Relaxed structures: amorphous SiO2/HfO2 with an oxide layer of 75% Ho and 25% Ga

Each slab has the added oxide between SiO2 below and HfO2 above. Learned potentials melted, quenched and relaxed it. DFT then relaxed only its middle, for up to 12 steps.

A slab (Ga2Hf24Ho6O108Si24), relaxed in r2SCAN:
164
Lattice="10.5 0 0 0 10.5 0 0 0 29" pbc="T T F"
O 7.487 4.775 5.34
O 4.785 4.361 5.449
O 6.222 2.207 5.612
O 2.153 3.563 5.809
O 9.976 4.324 5.774
O 9.567 6.902 5.805
Si 6.265 3.812 5.898
O 1.538 8.068 6.026
O 0.274 1.742 6.099
Si 8.825 5.439 6.103
O 9.984 9.557 6.194
O 6.051 10.086 6.172
O 8.296 1.01 6.266
Si 0.625 3.317 6.344
Si 3.409 4.463 6.332
O 2.889 5.972 6.354
O 4.306 8.141 6.429
Si 10.488 8.053 6.543
Si 6.728 1.001 6.596
Si 9.77 0.587 6.687
Si 2.859 7.511 6.794
Si 5.507 8.925 7.175
O 6.395 3.799 7.519
O 8.242 5.737 7.59
O 6.797 7.999 7.614
O 0.604 3.731 7.898
O 3.838 4.085 7.866
O 6.477 1.127 8.224
O 0.049 7.833 8.195
O 9.853 0.628 8.294
Si 7.15 6.618 8.407
O 2.609 7.785 8.378
Si 5.287 4.387 8.528
O 4.895 9.647 8.494
O 5.663 5.964 8.595
Si 1.292 8.202 9.178
Si 5.766 0.22 9.34
O 1.369 9.8 9.402
Si 0.422 0.596 9.487
O 1.368 1.892 9.546
Si 0.988 3.472 9.454
O 7.738 6.846 9.924
O 4.812 3.937 10.038
O 2.188 4.326 10.126
O 4.627 0.919 10.226
O 7.028 10.227 10.249
O 10.127 3.784 10.273
O 1.24 7.468 10.616
O 10.025 0.52 10.815
Si 3.522 4.126 11.054
O 6.958 4.601 11.055
Si 7.693 6.011 11.319
Si 4.553 1.552 11.7
Si 7.183 9.648 11.749
O 3.38 2.646 11.816
Si 9.775 4.008 11.838
O 5.749 8.862 11.882
O 8.733 9.024 11.914
O 6 2.199 11.959
O 9.182 5.593 11.967
Si 1.634 7.917 12.134
Si 9.998 10.091 12.108
O 8.517 3.048 12.245
O 3.229 8.277 12.234
Si 6.938 3.475 12.277
O 3.693 5.185 12.257
O 0.915 9.368 12.381
O 7.048 6.764 12.595
O 4.126 0.323 12.728
O 0.527 3.813 12.798
Si 4.439 9.203 12.767
O 7.208 0.151 13.005
O 1.081 6.926 13.246
O 9.965 0.592 13.372
O 6.384 4.173 13.598
Ho 5.195 5.877 13.841
Ho 8.639 6.845 14.137
Ho 1.55 5.089 14.212
O 4.716 8.778 14.316
Hf 8.269 0.452 14.609
Ho 1.301 1.154 14.565
O 8.362 2.412 14.833
O 8.881 8.884 14.887
O 3.451 5.604 15.201
O 9.984 5.467 15.263
O 0.81 3.01 15.408
O 6.945 6.341 15.418
Ga 4.886 10.103 15.542
O 6.534 0.397 15.678
O 3.265 0.57 15.708
Hf 9.463 3.552 15.861
O 10.4 0.363 15.961
Ga 9.9 9.011 16.391
O 0.72 7.838 16.987
Ho 3.512 5.904 17.317
Hf 6.814 6.263 17.403
O 5.133 7.366 17.352
O 8.605 7.456 17.416
O 8.926 2.256 17.469
O 5.392 4.745 17.489
O 8.658 4.81 17.481
O 4.941 9.915 17.471
O 1.398 5.048 17.572
O 8.777 10.031 17.688
Hf 3.278 0.72 17.787
Hf 10.231 6.229 17.81
O 1.54 10.117 17.788
Ho 6.793 0.859 17.854
O 1.831 2.14 18.016
Hf 10.461 0.949 18.117
O 4.747 2.023 18.141
O 3.149 7.544 18.981
Hf 5 8.575 19.039
Hf 1.47 3.749 19.15
Hf 8.607 3.55 19.168
Hf 5.326 3.649 19.155
O 6.79 7.538 19.201
Hf 1.513 8.69 19.164
Hf 8.469 8.666 19.2
O 6.983 2.409 19.313
O 10.306 7.555 19.396
O 10.344 2.434 19.519
O 3.381 4.516 19.471
O 6.954 4.91 19.604
O 10.291 4.962 19.583
O 6.811 10.028 19.573
O 3.388 10.11 19.592
O 10.334 10.138 19.677
O 1.601 3.698 21.269
O 5.104 3.695 21.267
O 8.598 3.697 21.266
O 1.605 8.948 21.273
O 5.099 8.946 21.266
O 8.6 8.946 21.269
O 1.601 0.976 21.465
O 5.099 0.974 21.465
O 8.601 0.973 21.463
O 1.602 6.226 21.463
O 5.101 6.223 21.461
O 8.601 6.225 21.463
Hf 3.351 5.111 21.749
Hf 6.85 5.111 21.75
Hf 10.35 5.113 21.751
Hf 3.35 10.361 21.755
Hf 6.849 10.362 21.751
Hf 10.351 10.363 21.754
Hf 1.601 2.449 22.853
Hf 5.1 2.449 22.854
Hf 8.6 2.449 22.851
Hf 1.603 7.697 22.855
Hf 5.101 7.698 22.851
Hf 8.601 7.698 22.854
O 3.352 3.744 23.225
O 6.851 3.746 23.227
O 10.348 3.745 23.224
O 3.354 8.993 23.231
O 6.848 8.995 23.226
O 10.35 8.994 23.229
O 3.349 1.302 23.28
O 6.851 1.303 23.276
O 10.35 1.304 23.278
O 3.352 6.551 23.276
O 6.851 6.553 23.275
O 10.352 6.552 23.277

A slab (Ga2Hf24Ho6O108Si24), relaxed in r2SCAN:
164
Lattice="10.5 0 0 0 10.5 0 0 0 29" pbc="T T F"
O 8.751 1.072 5.257
O 0.899 1.515 5.374
O 9.747 3.645 5.464
O 7.981 8.925 5.534
O 6.188 0.344 5.735
O 9.071 6.394 5.741
O 3.649 1.097 5.789
Si 9.928 2.061 5.845
Si 7.746 10.481 5.974
O 7.373 4.471 6.113
Si 8.949 4.845 6.246
Si 2.13 1.106 6.372
Si 8.864 7.868 6.416
O 10.311 8.581 6.495
Si 5.07 1.144 6.587
O 5.533 2.681 6.753
O 1.906 10.106 6.949
Si 6.373 3.944 7.264
O 9.815 1.931 7.474
O 2.064 2.247 7.506
O 8.029 0.079 7.58
O 5.334 5.141 7.605
Si 0.784 9.171 7.632
O 9.45 4.824 7.803
O 8.181 7.773 7.901
O 4.922 0.519 8.087
O 1.421 7.861 8.318
Si 9.256 0.728 8.412
O 7.304 3.575 8.557
O 10.433 10.126 8.644
O 3.167 4.187 8.754
Si 4.35 5.271 8.873
Si 2.384 2.801 8.969
O 3.718 6.763 8.953
Si 8.534 4.511 9.124
O 3.272 9.413 9.295
Si 4.093 0.298 9.415
Si 2.682 7.905 9.368
Si 8.104 7.479 9.523
O 7.89 5.898 9.643
O 3.223 1.625 9.731
O 8.71 1.221 9.8
O 1.059 2.979 9.824
O 9.459 8.111 10.131
O 5.001 5.018 10.335
O 9.344 3.998 10.414
O 5.194 0.168 10.585
O 6.966 7.997 10.648
O 2.331 7.628 10.93
Si 0.132 3.275 11.099
Si 8.735 1.143 11.41
Si 9.78 8.835 11.549
O 0.735 9.523 11.59
O 7.43 1.881 11.912
O 10.086 1.944 11.855
Si 4.914 5.265 11.928
O 8.757 10.068 11.857
Si 2.071 8.754 12.089
O 3.268 9.833 12.12
Si 4.739 10.431 12.101
O 0.959 4.153 12.174
Si 6.402 7.901 12.175
O 5.151 6.867 12.262
O 6.03 4.376 12.612
O 9.716 7.629 12.63
O 3.446 5.057 12.655
O 5.827 9.356 12.702
O 4.807 1.243 13.002
Hf 6.256 2.529 13.341
Si 2.19 4.106 13.261
O 2.654 2.611 13.547
O 7.344 7.607 13.48
O 1.917 8.16 13.555
Si 8.916 7.579 14.058
O 7.345 1.385 14.587
O 1.768 4.955 14.576
Ho 3.334 6.796 14.623
O 9.157 9.021 14.775
Ga 3.402 1.651 14.946
Ho 6.71 9.748 14.956
O 9.297 6.389 15.054
O 5.441 3.257 15.161
O 2.429 0.048 15.277
O 4.785 8.536 15.427
Ho 0.804 9.131 15.463
O 5.03 0.711 15.696
Ho 10.456 4.697 15.959
O 4.87 5.96 15.98
O 1.896 7.389 16.024
O 8.674 3.219 16.239
O 2.926 2.785 16.337
Hf 6.894 2.348 16.354
Ga 3.826 9.909 16.377
O 7.167 8.53 16.645
Hf 4.42 4.142 16.8
Hf 5.554 7.531 17.233
O 7.38 0.895 17.65
O 0.305 8.638 17.606
O 0.506 3.419 17.7
O 6.246 3.752 17.728
O 3.149 5.568 17.781
O 0.083 5.972 17.751
Ho 8.844 7.469 17.822
O 3.643 8.384 17.754
O 3.403 0.445 17.897
O 0.491 0.743 17.867
O 7.008 6.288 17.923
Ho 9.303 2.038 18.083
Hf 1.865 7.296 18.087
Hf 2.12 2.104 18.308
O 3.934 3.162 18.608
O 5.71 8.837 18.987
O 8.791 3.686 19.339
O 8.797 9 19.268
Hf 0.06 4.72 19.434
Hf 7.138 4.944 19.368
Hf 0.231 9.917 19.395
Hf 7.136 10.262 19.418
Hf 3.8 9.821 19.471
Hf 3.373 4.741 19.614
O 1.926 8.753 19.587
O 1.716 3.508 19.825
O 8.938 0.88 19.932
O 5.266 5.66 19.906
O 1.748 6.105 19.894
O 8.848 6.129 19.86
O 5.357 0.681 19.983
O 1.933 0.803 19.961
O 0.106 4.881 21.589
O 3.598 4.874 21.586
O 7.099 4.875 21.584
O 0.098 10.13 21.584
O 3.6 10.126 21.582
O 7.104 10.124 21.582
O 0.101 2.159 21.775
O 3.601 2.151 21.779
O 7.103 2.151 21.778
O 0.103 7.407 21.778
O 3.601 7.4 21.78
O 7.103 7.401 21.779
Hf 1.849 1.04 22.064
Hf 5.351 1.038 22.066
Hf 8.853 1.039 22.067
Hf 1.851 6.288 22.073
Hf 5.351 6.287 22.069
Hf 8.853 6.29 22.068
Hf 0.102 3.624 23.17
Hf 3.6 3.623 23.169
Hf 7.102 3.622 23.167
Hf 0.102 8.877 23.168
Hf 3.602 8.874 23.166
Hf 7.103 8.874 23.167
O 1.852 4.918 23.549
O 5.35 4.916 23.542
O 8.849 4.917 23.539
O 1.85 10.169 23.537
O 5.351 10.167 23.538
O 8.85 10.167 23.542
O 1.849 2.475 23.593
O 5.352 2.475 23.592
O 8.853 2.475 23.595
O 1.852 7.728 23.596
O 5.352 7.726 23.593
O 8.853 7.725 23.595

A slab (Ga2Hf24Ho6O108Si24), relaxed in r2SCAN:
164
Lattice="10.5 0 0 0 10.5 0 0 0 30" pbc="T T F"
O 8.5 3.417 5.345
O 6.526 1.433 5.864
Si 7.221 2.867 6.265
O 3.839 0.305 6.433
O 5.876 3.805 6.478
Si 9.366 3.855 6.735
Si 5.399 0.698 6.83
O 9.153 5.465 6.887
O 0.466 3.497 6.955
O 6.089 9.77 7.098
O 1.533 9.385 7.285
Si 2.679 0.043 7.581
O 8.234 2.994 7.617
O 3.312 3.668 7.578
O 7.688 7.738 7.675
O 1.906 1.447 7.813
Si 4.943 3.433 7.789
Si 1.785 3.06 7.88
O 5.182 1.82 8.02
Si 8.811 6.591 8.008
O 10.291 7.312 8.2
Si 6.584 8.789 8.265
Si 1.046 8.331 8.463
O 2.461 7.602 8.907
O 5.242 8.067 8.888
O 3.459 9.999 8.927
O 5.672 4.279 8.968
O 8.081 5.749 9.206
O 7.314 9.8 9.314
O 1.367 3.552 9.376
Si 3.756 8.474 9.459
O 0.505 9.265 9.677
Si 6.792 4.987 9.897
O 5.956 6.088 10.713
O 3.306 2.692 10.944
Si 1.736 3.093 10.898
O 7.345 3.806 10.872
Si 7.562 9.473 10.892
O 3.928 7.992 10.978
O 8.919 8.627 11.037
O 0.954 1.746 11.231
Si 10.468 9.028 11.186
O 6.374 8.6 11.448
Si 5.364 7.364 11.479
O 0.795 7.792 11.837
O 7.598 0.249 11.894
O 5.153 1.033 12.029
O 9.233 2.335 12.005
O 1.333 4.144 12.136
Si 8.017 3.33 12.246
Si 3.871 2.002 12.321
O 0.014 10.254 12.261
Si 10.473 1.402 12.479
Si 6.513 0.95 12.864
O 5.204 6.985 12.994
O 4.457 3.321 13.095
O 8.43 4.644 13.062
O 2.794 1.212 13.156
O 7.045 2.456 13.258
Si 1.472 7.703 13.302
O 2.84 8.55 13.482
O 2.072 6.188 13.581
Si 1.432 4.679 13.671
O 0.222 1.581 14.075
O 6.434 0.378 14.395
O 0.477 8.268 14.438
O 0.043 4.931 14.531
Ho 1.807 10.364 14.508
O 2.423 3.807 14.63
Si 4.1 3.843 14.57
Si 8.866 4.864 14.603
Hf 4.127 7.21 14.562
O 4.535 5.332 14.89
O 8.168 6.244 15.062
O 3.66 10.489 15.54
O 8.555 3.587 15.562
O 5.669 8.12 15.639
Ga 5.343 9.944 15.598
O 4.798 2.863 15.66
Ho 6.947 2.045 15.823
O 2.698 7.701 15.984
Ho 10.408 2.281 16.427
Ho 0.014 7.352 16.402
O 8.606 8.632 16.527
O 1.299 0.553 16.662
Hf 7.324 7.178 16.679
O 8.631 0.974 16.76
Ho 3.29 1.779 16.898
O 5.821 0.459 17.091
O 4.323 6.024 17.412
O 1.574 6.075 17.426
O 9.051 6.054 17.363
Si 2.975 6.908 17.358
O 1.641 3.183 17.529
Hf 8.619 10.017 18.127
O 6.781 6.106 18.398
O 10.355 8.477 18.41
O 6.837 8.684 18.439
O 4.036 3.069 18.549
O 9.789 3.204 18.451
O 3.113 8.138 18.467
O 6.827 3.597 18.61
O 3.539 0.456 18.667
Ga 1.534 4.623 18.732
Ho 1.524 9.977 18.771
Hf 5.051 4.829 18.901
Hf 8.633 4.818 18.866
Hf 5.435 10.226 19.019
O 10.051 0.54 19.114
O 7.285 0.639 19.303
O 3.006 5.506 19.578
O 0.109 5.556 19.555
Hf 10.475 2.218 20.137
Hf 6.873 7.428 20.128
Hf 3.376 2.069 20.189
Hf 6.771 2.359 20.225
Hf 10.191 7.415 20.196
Hf 3.454 7.289 20.291
O 1.675 0.973 20.351
O 5.231 6.25 20.4
O 8.425 6.174 20.398
O 5.147 1.055 20.509
O 1.613 3.451 20.503
O 5.072 8.776 20.531
O 1.569 8.371 20.615
O 8.583 8.708 20.594
O 8.602 3.26 20.688
O 5.124 3.584 20.715
O 3.343 2.307 22.318
O 6.84 2.311 22.321
O 10.346 2.315 22.317
O 3.345 7.559 22.309
O 6.844 7.562 22.314
O 10.344 7.564 22.318
O 3.344 4.833 22.506
O 6.846 4.837 22.508
O 10.343 4.841 22.515
O 3.346 10.085 22.512
O 6.846 10.09 22.507
O 10.346 10.091 22.504
Hf 1.591 3.722 22.8
Hf 5.094 3.718 22.799
Hf 8.595 3.725 22.802
Hf 1.595 8.973 22.796
Hf 5.096 8.972 22.796
Hf 8.596 8.973 22.796
Hf 3.345 1.056 23.902
Hf 6.846 1.056 23.902
Hf 10.346 1.058 23.898
Hf 3.345 6.306 23.893
Hf 6.845 6.309 23.897
Hf 10.345 6.311 23.903
O 1.591 2.35 24.274
O 8.597 2.349 24.272
O 5.09 2.351 24.278
O 1.597 5.16 24.326
O 5.095 5.16 24.32
O 8.592 5.161 24.331
O 1.597 7.601 24.269
O 5.094 7.601 24.267
O 8.594 7.603 24.27
O 1.593 10.408 24.325
O 5.098 10.409 24.323
O 8.596 10.408 24.324

A slab (Ga2Hf24Ho6O108Si24), relaxed in r2SCAN:
164
Lattice="10.5 0 0 0 10.5 0 0 0 29" pbc="T T F"
O 1.021 2.878 5.302
O 8.848 3.365 5.282
O 9.662 0.844 5.433
O 8.934 8.699 5.43
O 3.728 3.622 5.468
O 1.872 5.429 5.489
O 8.555 5.945 5.512
O 5.6 1.878 5.77
Si 10.038 2.383 5.822
O 6.349 4.383 5.764
Si 2.183 3.877 5.898
Si 7.954 4.515 6.029
O 3.03 7.819 6.117
Si 5.149 3.364 6.216
Si 9.135 7.288 6.231
Si 8.817 10.15 6.165
O 4.617 9.996 6.285
O 7.244 10.468 6.281
Si 1.817 6.752 6.444
O 0.26 7.228 6.409
Si 5.798 0.552 6.661
Si 4.233 8.568 6.951
O 5.679 7.827 7.146
O 10.024 2.492 7.45
O 2.139 3.711 7.519
O 8.171 4.303 7.644
O 8.223 7.359 7.59
O 9.385 9.998 7.666
O 4.959 3.397 7.844
O 2.187 6.271 7.956
O 3.077 0.894 8.12
O 5.723 0.973 8.243
Si 6.803 7.678 8.315
Si 9.48 3.697 8.392
Si 4.398 1.913 8.463
O 0.044 4.913 8.495
O 3.749 8.803 8.465
O 1.15 9.013 8.463
Si 1.66 4.864 8.551
Si 2.6 9.906 8.836
Si 10.202 9.527 8.947
O 6.776 9.046 9.218
O 6.355 6.452 9.307
O 10.447 0.421 9.777
O 4.268 2.146 10.036
O 9.288 3.276 9.988
O 2.143 4.505 9.987
O 9.547 8.461 10.03
O 2.831 10.284 10.407
Si 5.711 6.486 10.821
Si 6.232 9.239 10.758
O 5.397 0.081 11.111
Si 3.943 0.817 11.053
O 5.208 8.026 11.065
O 4.538 5.521 11.295
Ho 3.387 3.773 11.417
Ga 10.065 0.525 11.485
Si 9.566 3.35 11.601
Si 9.094 8.472 11.63
O 7.579 9.113 11.671
O 6.903 6.248 11.876
O 0.636 3.526 12.112
O 3.33 1.713 12.174
O 9.246 1.882 12.267
O 8.688 4.447 12.368
O 9.207 7.069 12.439
O 10.045 9.523 12.421
Si 8.123 5.89 12.846
O 2.537 4.618 13.322
Si 1.308 3.629 13.613
Ho 3.473 6.443 14.029
O 2.159 8.444 14.038
O 3.845 0.333 14.071
O 1.847 2.167 14.154
O 4.715 8.321 14.168
O 4.686 2.923 14.384
O 7.573 5.875 14.369
Si 3.492 9.334 14.478
Si 3.505 1.845 14.635
O 0.309 4.028 14.8
Ho 10.231 1.467 15.344
O 4.979 5.817 15.441
Ho 6.436 7.605 15.371
Ho 6.225 4.028 15.569
O 7.448 9.444 15.643
O 8.467 2.54 15.815
O 2.313 6.396 15.802
Hf 1.129 8.273 15.989
O 3.073 9.438 16.027
O 10.274 9.784 16.014
O 3.217 1.792 16.222
Ga 0.881 5.082 16.224
O 10.351 6.652 16.181
O 7.405 7.437 17.332
Hf 8.469 9.437 17.258
O 0.109 1.716 17.378
O 2.206 4.205 17.398
O 4.952 4.007 17.528
O 7.512 4.508 17.453
Ho 3.71 5.95 17.539
O 4.881 7.913 17.549
O 10.133 4.481 17.654
O 5.113 0.809 17.777
Hf 8.783 2.766 17.799
O 8.109 0.823 17.919
O 1.966 8.457 17.871
Hf 3.837 9.692 17.902
Hf 8.835 6.131 17.998
Hf 3.542 2.464 18.056
O 9.71 8.002 18.107
O 2.569 0.559 18.568
O 2.053 6.163 19.13
O 7.3 9.405 19.104
Hf 0.783 1.087 19.233
Hf 6.188 4.343 19.222
Hf 1.031 4.426 19.228
Hf 6.169 7.733 19.178
Hf 6.458 0.813 19.25
O 7.36 2.689 19.324
Hf 0.76 7.813 19.317
O 2.114 2.757 19.505
O 7.42 6.08 19.485
O 4.863 6.028 19.574
O 4.862 2.634 19.722
O 10.032 2.714 19.685
O 10.082 6.066 19.704
O 4.797 9.487 19.723
O 0.009 9.759 19.71
O 0.79 0.886 21.354
O 6.043 0.889 21.373
O 0.79 4.381 21.357
O 6.04 4.387 21.372
O 0.79 7.886 21.355
O 6.043 7.883 21.372
O 8.762 7.882 21.547
O 3.514 0.885 21.56
O 8.761 0.882 21.557
O 3.516 4.381 21.563
O 8.761 4.383 21.55
O 3.517 7.886 21.562
Hf 9.879 2.633 21.835
Hf 9.881 6.133 21.835
Hf 9.879 9.632 21.834
Hf 4.632 2.633 21.858
Hf 4.633 6.134 21.856
Hf 4.631 9.636 21.855
Hf 2.038 0.882 22.943
Hf 2.042 4.38 22.945
Hf 2.042 7.884 22.943
Hf 7.297 0.881 22.954
Hf 7.298 4.382 22.952
Hf 7.299 7.88 22.95
O 0.748 2.632 23.31
O 6.003 2.637 23.332
O 0.749 6.134 23.309
O 6.002 6.134 23.331
O 0.746 9.638 23.309
O 6.002 9.636 23.327
O 3.19 2.63 23.38
O 8.446 2.634 23.368
O 3.188 6.133 23.372
O 8.446 6.133 23.366
O 3.187 9.633 23.376
O 8.445 9.627 23.368

A slab (Ga2Hf24Ho6O108Si24), relaxed in r2SCAN:
164
Lattice="10.5 0 0 0 10.5 0 0 0 29" pbc="T T F"
O 0.058 4.29 5.146
O 0.013 8.662 5.138
O 8.322 10.027 5.217
O 9.067 2.102 5.254
O 1.52 6.485 5.388
O 8.272 7.332 5.411
O 6.614 1.457 5.535
O 2.605 4.09 5.511
O 2.578 8.879 5.477
O 8.034 4.657 5.608
Si 9.26 3.594 5.815
Si 9.034 8.709 5.787
Si 8.101 0.973 5.89
Si 1.323 4.971 5.885
Si 1.286 8.006 5.866
O 4.821 10.1 5.901
O 4.25 2.17 5.995
O 4.728 7.453 6.032
O 4.949 4.838 6.333
Si 3.943 8.838 6.328
Si 5.319 1.043 6.391
Si 3.852 3.66 6.423
Si 8.076 6.075 6.415
Si 5.199 6.271 7.038
O 6.773 6.34 7.299
O 9.481 3.463 7.432
O 9.126 8.83 7.412
O 8.233 0.871 7.513
O 1.112 4.947 7.513
O 9.29 6.03 7.496
O 1.049 8.034 7.479
O 3.565 8.89 7.907
O 5.707 0.946 7.981
O 3.523 3.583 7.983
Si 10.117 4.784 8.136
Si 10.39 8.672 8.414
O 4.507 6.543 8.485
Si 7.152 0.854 8.732
O 1.491 1.993 8.76
O 0.584 10.05 8.919
Si 2.999 2.523 9.175
Si 4.016 7.939 9.159
O 7.413 9.92 9.469
Si 1.439 0.667 9.673
O 7.377 2.093 9.728
O 9.737 5.132 9.706
O 7.652 7.184 9.729
O 10.128 7.764 9.713
O 3.131 0.864 9.855
O 5.314 8.515 9.953
Si 9.118 6.602 10.206
O 2.779 7.792 10.163
Si 6.902 8.566 10.208
O 3.427 3.367 10.473
O 0.669 0.999 11.063
Si 6.887 2.122 11.283
O 5.918 3.443 11.459
O 6.169 0.741 11.623
Si 4.328 3.606 11.812
O 8.958 6.512 11.837
Si 2.432 8.046 11.756
O 7.293 8.649 11.806
O 1.164 9.092 11.78
Si 0.797 0.05 12.374
O 8.061 2.287 12.371
O 4.104 5.09 12.354
O 1.969 6.65 12.416
O 3.683 8.705 12.465
Ho 4.332 0.189 12.591
Si 7.968 7.5 12.805
O 3.901 2.462 12.903
O 2.084 0.643 13.236
Ho 7.949 4.357 13.261
Si 2.803 5.546 13.268
O 1.838 4.264 13.393
O 6.951 6.414 13.401
O 10.142 0.166 13.468
Ho 7.797 0.304 13.596
Ga 2.211 2.562 13.779
O 8.699 8.345 13.94
O 5.67 0.011 14.183
O 9.536 4.259 14.527
O 3.431 6.114 14.644
O 6.476 4.082 14.734
O 1.376 8.471 14.844
O 1.198 2.194 15.239
Hf 1.081 0.004 15.287
O 7.819 1.478 15.38
Ho 5.955 6.252 15.444
Ga 2.887 7.659 15.589
Ho 9.937 7.518 15.706
O 4.686 8.143 15.749
O 2.93 10.422 15.857
Hf 4.952 10.188 16.062
Hf 10.416 3.671 16.152
O 9.961 9.686 16.179
O 0.875 5.472 16.312
O 7.984 6.595 16.333
Hf 6.686 3.053 16.439
O 5.156 1.75 16.85
O 6.808 9.686 16.754
O 8.476 3.993 17.033
Hf 8.458 0.305 17.063
O 5.695 4.857 17.178
O 10.047 1.786 17.298
O 2.319 7.518 17.347
O 7.552 1.88 18.056
O 9.995 7.048 18.111
O 4.525 9.899 18.067
Hf 8.388 5.75 18.163
Hf 1.366 5.835 18.336
O 0.017 4.267 18.426
O 8.62 9.463 18.588
Hf 5.005 1.565 18.948
Hf 9.219 2.71 18.926
Ho 6.3 8.812 18.875
Hf 3.015 8.898 18.916
O 6.847 6.631 18.954
Hf 4.986 5.422 19.058
O 4.39 7.394 19.111
O 1.162 9.873 19.081
O 2.928 4.932 19.276
O 5.348 3.466 19.539
Hf 10.211 8.656 19.45
O 6.343 0.373 19.737
O 3.269 1.114 19.678
O 8.037 4.213 19.672
O 1.536 7.421 19.709
O 8.925 1.578 20.587
O 0.952 2.126 20.833
O 3.744 9.359 20.836
O 0.773 5.316 20.988
O 8.973 6.392 21.029
O 5.556 5.606 21.145
O 9.145 9.223 21.084
O 6.46 8.98 21.226
Hf 2.349 0.43 21.426
Hf 2.063 3.775 21.39
Hf 7.047 4.088 21.411
Hf 7.489 0.326 21.494
O 6.353 2.166 21.566
Hf 1.955 7.037 21.648
O 1.497 9.006 21.762
O 3.376 2.326 21.918
Hf 7.627 7.509 22.173
Hf 10.047 2.011 22.336
O 2.991 5.232 22.397
O 8.681 3.506 22.458
Hf 9.836 5.319 22.553
Hf 4.835 9.146 22.629
Hf 10.22 9.29 22.795
O 0.868 0.561 22.947
O 7.557 5.582 22.86
O 3.539 7.559 22.855
O 8.869 0.467 23.002
Hf 4.962 1.916 22.999
O 0.643 3.699 22.979
Hf 4.845 5.819 22.96
O 0.419 6.979 23.039
O 6.153 0.227 23.119
O 3.64 0.208 23.159
O 5.924 7.532 23.393
O 5.293 3.866 23.474
O 8.686 8.267 23.566

A slab (Ga2Hf24Ho6O108Si24), relaxed in r2SCAN:
164
Lattice="10.5 0 0 0 10.5 0 0 0 29" pbc="T T F"
O 4.976 3.59 5.258
O 7.311 4.863 5.31
O 5.118 6.359 5.318
O 6.064 8.851 5.37
O 5.819 0.955 5.459
O 8.28 0.032 5.591
O 0.345 1.408 5.637
O 8.697 2.614 5.564
O 3.318 1.573 5.736
Si 5.746 4.946 5.774
Si 4.845 2.131 6.01
Si 5.002 7.804 6.048
O 3.46 8.271 5.973
Si 6.719 10.214 5.995
Si 9.296 1.217 6.14
Si 8.514 4.124 6.122
O 9.864 5.05 6.067
Si 1.825 1.175 6.314
O 1.703 10.051 6.32
O 1.164 7.209 6.525
Si 2.095 8.552 6.8
Si 0.31 5.913 7.099
O 5.679 4.941 7.407
O 5.481 2.404 7.52
O 1.847 2.175 7.602
O 7.958 3.794 7.618
O 5.318 7.782 7.648
O 6.62 9.999 7.632
O 9.252 0.925 7.77
O 1.253 4.799 7.832
Si 6.4 3.652 8.091
O 9.771 6.56 8.125
O 2.117 8.838 8.399
Si 1.799 3.466 8.581
Si 5.643 9.071 8.581
O 8.858 8.914 8.799
O 4.357 10.012 8.899
Si 9.12 10.464 9.089
Si 9.177 7.367 9.369
O 3.146 3.68 9.479
Si 2.847 9.796 9.537
O 1.974 0.686 9.722
O 0.691 2.995 9.662
O 6.348 3.865 9.653
O 6.33 8.744 9.991
O 8.155 0.832 10.076
O 8.033 6.53 10.117
O 10.271 10.155 10.278
Si 1.17 1.781 10.637
O 10.287 7.583 10.604
O 2.982 9.235 11.019
Si 3.304 3.493 11.113
Si 6.334 3.559 11.206
Si 8.742 1.571 11.421
Si 10.042 8.983 11.415
O 7.795 2.866 11.477
O 4.817 3.033 11.465
Si 6.719 8.882 11.534
O 10.335 1.788 11.58
O 2.347 2.28 11.655
O 2.742 4.824 11.822
O 8.385 8.76 11.777
Ho 8.031 6.359 12.215
O 6.143 10.247 12.177
O 6.535 4.729 12.31
O 6.252 7.592 12.393
O 0.397 9.174 12.737
O 8.465 0.758 12.785
O 3.071 7.199 12.904
Ho 2.567 9.189 13.038
Si 2.495 5.693 13.188
Si 6.951 0.565 13.345
O 6.261 1.981 13.584
O 0.904 5.823 13.578
Ho 4.94 6.924 14.159
Hf 6.914 3.737 14.28
O 3.552 5.224 14.314
O 7.013 5.84 14.357
O 8.776 3.543 14.611
O 4.25 9.009 14.628
O 7.192 10.118 14.622
O 8.991 7.248 15.078
Ga 0.295 6.538 15.19
Ho 0.217 3.006 15.435
Si 7.586 6.642 15.67
Ho 9.202 9.752 15.735
O 10.467 0.912 15.776
O 5.658 3.883 15.815
O 6.435 7.775 15.792
O 0.759 8.143 15.949
Hf 5.618 9.669 15.946
O 5.313 1.143 16.019
Ga 4.218 2.637 16.12
O 2.42 2.448 16.241
O 0.717 5.035 16.159
O 7.634 5.715 16.964
O 7.504 10.22 17.235
O 4.907 5.977 17.715
O 7.528 2.757 17.785
O 10.388 3.012 17.758
O 9.98 9.714 17.795
Ho 0.975 0.958 17.853
O 4.896 2.812 17.935
Hf 6.25 4.513 17.913
O 4.986 9.907 17.86
O 9.996 6.441 17.977
Hf 0.785 8.102 17.992
Hf 6.323 1.14 18.12
Hf 0.826 4.87 18.177
O 2.169 9.489 18.253
O 2.074 6.632 18.422
O 2.509 4.323 19.13
O 2.567 1.236 19.296
Hf 8.92 2.813 19.32
Hf 3.836 6.206 19.302
O 7.672 4.689 19.422
O 7.663 8.097 19.373
Hf 8.724 9.782 19.399
Hf 3.752 9.915 19.381
Hf 3.684 2.808 19.524
Hf 8.688 6.43 19.479
O 7.693 1.029 19.622
O 10.202 1.133 19.759
O 5.055 1.071 19.879
O 5.027 4.545 19.89
O 10.196 4.572 19.875
O 4.476 8.053 19.871
O 10.249 8.163 19.892
O 3.789 2.835 21.53
O 9.04 2.831 21.529
O 3.791 6.328 21.525
O 9.038 6.333 21.525
O 3.788 9.845 21.522
O 9.037 9.844 21.521
O 1.064 2.834 21.728
O 6.314 2.83 21.719
O 1.061 6.331 21.722
O 6.312 6.326 21.726
O 1.062 9.835 21.718
O 6.311 9.83 21.722
Hf 5.195 1.081 22.011
Hf 10.445 1.083 22.013
Hf 5.196 4.577 22.016
Hf 10.448 4.58 22.017
Hf 5.201 8.079 22.012
Hf 10.449 8.083 22.009
Hf 2.532 2.832 23.116
Hf 7.779 2.828 23.111
Hf 2.534 6.331 23.108
Hf 7.784 6.327 23.11
Hf 2.533 9.835 23.106
Hf 7.784 9.832 23.108
O 1.38 1.081 23.54
O 3.822 1.083 23.484
O 6.628 1.081 23.537
O 9.071 1.08 23.486
O 1.383 4.585 23.543
O 3.824 4.582 23.488
O 6.631 4.576 23.541
O 9.071 4.582 23.485
O 1.387 8.083 23.531
O 3.825 8.084 23.478
O 6.637 8.078 23.537
O 9.076 8.085 23.478
